Relaxed point defects in MgIr2Be2 (P4/mbm)

Each is one defect in a periodic cell, named by the atoms that it adds and removes. Nearby atoms may have rearranged, and its site needn't be the most stable one. Unless it was free, the lattice is the bulk crystal's, which may come from another functional.

One Mg vacancy (Be32Ir32Mg15), relaxed in r2SCAN:
79
Lattice="6.3583 6.3583 -5.8101 6.3583 -6.3583 -5.8101 -6.3583 -6.3583 -5.8101" pbc="T T T"
Be 3.983 -5.584 -14.541
Be 7.133 -3.983 -14.541
Ir 4.239 -7.391 -13.077
Ir 2.152 -5.315 -13.072
Ir 5.326 -4.239 -13.077
Ir 7.402 -2.152 -13.072
Be 0.703 -10.525 -11.62
Mg 3.164 -9.53 -11.62
Be 2.395 -7.154 -11.62
Be 3.977 -5.567 -11.62
Be 0.781 -3.979 -11.62
Be 7.149 -3.977 -11.62
Mg 3.187 -3.164 -11.62
Be 5.562 -2.395 -11.62
Be 8.738 -0.781 -11.62
Be 2.192 -0.703 -11.62
Ir -1.104 -10.52 -10.163
Ir 1.044 -8.542 -10.175
Ir 4.239 -7.391 -10.163
Ir 2.152 -5.315 -10.168
Ir -1.044 -4.175 -10.175
Ir 5.326 -4.239 -10.163
Ir 1.104 -2.197 -10.163
Ir 7.402 -2.152 -10.168
Ir 10.52 -1.104 -10.163
Ir 4.175 -1.044 -10.175
Ir 8.542 1.044 -10.175
Ir 2.197 1.104 -10.163
Mg 0 0 -8.955
Be -0.797 -8.735 -8.694
Be 2.376 -7.155 -8.736
Mg 0 -6.358 -8.715
Be -2.376 -5.562 -8.736
Be 3.983 -5.584 -8.7
Be 0.797 -3.982 -8.694
Be 7.133 -3.983 -8.7
Mg 3.179 -3.179 -8.715
Be -0.774 -2.376 -8.731
Be 5.562 -2.376 -8.736
Be 2.376 -0.774 -8.731
Be 8.735 -0.797 -8.694
Mg 6.358 0 -8.715
Be 3.982 0.797 -8.694
Be 7.155 2.376 -8.736
Ir 4.161 -7.463 -7.267
Ir -2.184 -7.402 -7.256
Ir -4.161 -5.254 -7.267
Ir 2.184 -5.314 -7.256
Ir -1.044 -4.206 -7.262
Ir 5.254 -4.161 -7.267
Ir 7.402 -2.184 -7.256
Ir 1.032 -2.12 -7.267
Ir 4.206 -1.044 -7.262
Ir 2.12 1.032 -7.267
Ir 5.314 2.184 -7.256
Ir 7.463 4.161 -7.267
Mg 0 -6.358 -5.81
Be 4.166 -5.656 -5.81
Be -2.379 -5.578 -5.81
Be 0.796 -3.963 -5.81
Mg 3.171 -3.194 -5.81
Be -0.791 -2.381 -5.81
Be 5.578 -2.379 -5.81
Be 2.381 -0.791 -5.81
Mg 0 0 -5.81
Mg 6.358 0 -5.81
Be 3.963 0.796 -5.81
Mg 3.194 3.171 -5.81
Be 5.656 4.166 -5.81
Ir -1.044 -4.206 -4.358
Ir 1.032 -2.12 -4.353
Ir 4.206 -1.044 -4.358
Ir 2.12 1.032 -4.353
Mg -3.179 -3.179 -2.905
Mg 3.179 -3.179 -2.905
Be -0.774 -2.376 -2.89
Be 2.376 -0.774 -2.89
Mg 3.179 3.179 -2.905
Mg 0 0 -2.665
